Relaxed structures from a DFT study of the aqueous cleavage of the Si-O bond of Si(OH)2-O in the ring Si(OH)2O(Si(OH)2O) (a cluster model of strained SiO2) by H3PO4; 3 further explicit waters

They can include metastable forms and fragments. Learned potentials proposed many of the starting structures.

The reactants' complex (13 H, 13 O, 1 P and 2 Si atoms, singlet), relaxed in B3LYP-D4 in a continuum of water:
29
pbc="F F F"
O -1.853 1.342 3.14
Si -0.967 0.824 1.893
O -1.919 0.848 0.61
O -0.126 -0.598 2.223
Si 1.37 0.16 2.069
O 2.238 0.191 3.428
O 2.344 -0.367 0.914
O 0.532 1.574 1.679
O 1.025 1.924 -3.233
P 0.623 1.389 -1.792
O 1.15 2.55 -0.836
O 1.355 0.102 -1.467
O -0.88 1.307 -1.757
O -2.067 -0.988 -2.6
O -0.481 -2.916 0.749
O 0.024 -2.096 -1.628
H -1.512 1.272 4.046
H -1.549 0.992 -0.312
H 1.817 0.378 4.282
H 2.044 -0.22 -0.032
H 1.979 1.906 -3.425
H 0.982 2.373 0.122
H -0.852 -1.762 -2.05
H -2.143 -1.044 -3.565
H -1.722 -0.079 -2.409
H -1.389 -3.249 0.829
H -0.431 -2.138 1.349
H 0.6 -1.254 -1.551
H -0.19 -2.424 -0.676

The products' complex (13 H, 13 O, 1 P and 2 Si atoms, singlet), relaxed in B3LYP-D4 in a continuum of water:
29
pbc="F F F"
O -1.382 1.917 -0.013
Si -0.036 2.149 -0.916
O -0.179 3.443 -1.896
O 0.213 0.787 -1.793
Si 0.761 -0.729 -1.852
O 1.549 -1.07 -3.226
O -0.567 -1.678 -1.777
O 1.253 2.486 0.011
O 3.259 -1.595 1.317
P 1.793 -1.047 1.01
O 0.752 -2.03 1.471
O 1.732 0.349 1.558
O 1.776 -0.992 -0.59
O -2.566 -0.551 -0.252
O -0.665 1.17 2.66
O -1.542 -1.154 2.073
H -1.898 1.083 -0.145
H -0.971 3.53 -2.447
H 2.424 -0.689 -3.401
H -0.486 -2.644 -1.786
H 3.402 -2.527 1.077
H -2.028 -0.993 1.2
H 1.539 1.749 0.614
H -3.49 -0.711 -0.499
H -2.007 -1.045 -0.896
H -0.992 1.644 1.867
H 0.261 0.932 2.41
H -1.277 -0.209 2.403
H -0.627 -1.576 1.82

An intermediate (13 H, 13 O, 1 P and 2 Si atoms, singlet), relaxed in B3LYP-D4 in a continuum of water:
29
pbc="F F F"
O -2.502 -2.161 -2.708
Si -0.946 -1.766 -2.415
O -0.043 -2.916 -3.129
O -0.444 -0.255 -2.737
Si -0.058 0.09 -0.983
O -1.151 1.358 -0.898
O 1.545 0.417 -1.307
O -0.609 -1.527 -0.798
O -1.741 1.418 1.637
P -0.411 0.664 2.053
O -0.845 -0.6 2.863
O 0.282 0.239 0.745
O 0.458 1.505 2.935
O 3.479 1.348 0.281
O -1.937 -2.388 1.38
O 2.479 2.709 2.109
H -3.206 -1.618 -2.322
H -0.437 -3.773 -3.35
H -1.652 1.528 -1.709
H 1.775 0.368 -2.247
H -1.756 1.572 0.648
H -1.335 -1.319 2.317
H 2.759 0.972 -0.298
H 3.946 0.583 0.654
H 2.904 2.129 1.323
H -2.884 -2.232 1.237
H -1.495 -2.135 0.529
H 1.61 2.22 2.446
H 2.215 3.571 1.741

An intermediate (13 H, 13 O, 1 P and 2 Si atoms, singlet), relaxed in B3LYP-D4 in a continuum of water:
29
pbc="F F F"
O -3.233 -1.67 -1.904
Si -2.215 -1.06 -0.799
O -3.022 -0.763 0.575
O -1.303 0.245 -1.278
Si 0.203 -0.51 -1.134
O 1.012 -1.2 -2.384
O 0.98 1.096 -1.505
O -0.834 -1.952 -0.699
O 0.335 -2.67 1.454
P 1.2 -1.366 1.656
O 0.534 -0.499 2.785
O 2.604 -1.67 1.998
O 1.027 -0.533 0.336
O -0.139 2.72 0.28
O 3.555 1.139 -1.26
O -1.486 0.978 2.012
H -4.182 -1.477 -1.852
H -2.565 -0.134 1.189
H 0.829 -2.141 -2.523
H 0.615 1.809 -0.899
H -0.26 -2.583 0.638
H -0.276 0.044 2.515
H 1.995 1.121 -1.43
H 0.506 3.24 0.787
H -0.732 3.378 -0.119
H 4.009 0.801 -2.049
H 3.817 0.535 -0.545
H -1.076 1.653 1.418
H -1.899 1.473 2.737
